Trigonal Rb2ZrI3Br3 from first principles

Rb2ZrI3Br3 was modelled from Rb2ZrI6 (Fm-3m; itself a constructed crystal) by making a 2 + 2 superlattice of I and Br (111) planes (on the ordered crystal's own axes).

The geometry is from HSE06 (VASP, 450 eV cutoff) under symmetry constraints. Single-point runs followed with TPSS (Quantum ESPRESSO). Values from r2SCAN (VASP) and the machine-learned potential PET-OMat-S follow a separate relaxation.

Computing times, on virtual CPUs of a shared Intel Xeon server
Method | k-points | One run
HSE06 (VASP) | 2×2×2 | not given
r2SCAN (VASP) | 3×3×3 | not given
TPSS (Quantum ESPRESSO) | 3×3×3 | 6.7 min on 16 CPUs
r2SCAN0 (VASP) | 2×2×2 | not given
PET-OMat-S | n/a | under 1 s on 1 CPU
One run is the wall time to compute the 18-atom cell from scratch, at fixed geometry with those k-points, plus any analysis of its bands, orbitals and charges, which differs between methods. Semilocal runs correct the energies, forces and stresses of HSE06 (VASP) for a coarse k-mesh, and a single run's time leaves them out.

A machine-learned potential finds that this structure, once disturbed, distorts and gains at least 7 meV per atom. Spin-orbit coupling is left out of the properties listed below, though the crystal holds I. The formation energy's elemental references include the Br2 molecule and the I2 molecule. The HSE06 k-mesh is coarse, which can put its gap about 0.05 eV off.

The crystal is trigonal, R-3m (No. 166, hexagonal axes), with a = 8.141 Å, c = 39.125 Å. Its sites are Rb 6c (0, 0, 0.1269), 6c (0, 0, 0.3743); Zr 6c (0, 0, 0.2437); Br 18h (0.1534, 0.3068, 0.2064); I 18h (0.3394, 0.1697, 0.0458).

Method | Band gap (eV) | Formation energy (eV/atom) | Volume per atom (Å³)
HSE06 | 2.98 | −1.640 | 41.59
r2SCAN | 2.24 | −1.773 | 40.25
PET-OMat-S | n/a | −1.561 | 42.60
TPSS | 2.14 | n/a | n/a

In HSE06 the gap is nearly direct in this ordered cell; the valence edge is mainly I p; the conduction edge is mainly Zr d. Local-orbital LDA in the program SIESTA disagrees on the volume per atom, giving 33.86 Å³. r2SCAN0 typically makes a semiconductor's gap 0.7 eV too wide. The hybrid r2SCAN0 in the program VASP disagrees on the band gap, giving 3.93 eV.

At 0 K, PET-OMat-S finds a vibration that is very soft or unstable.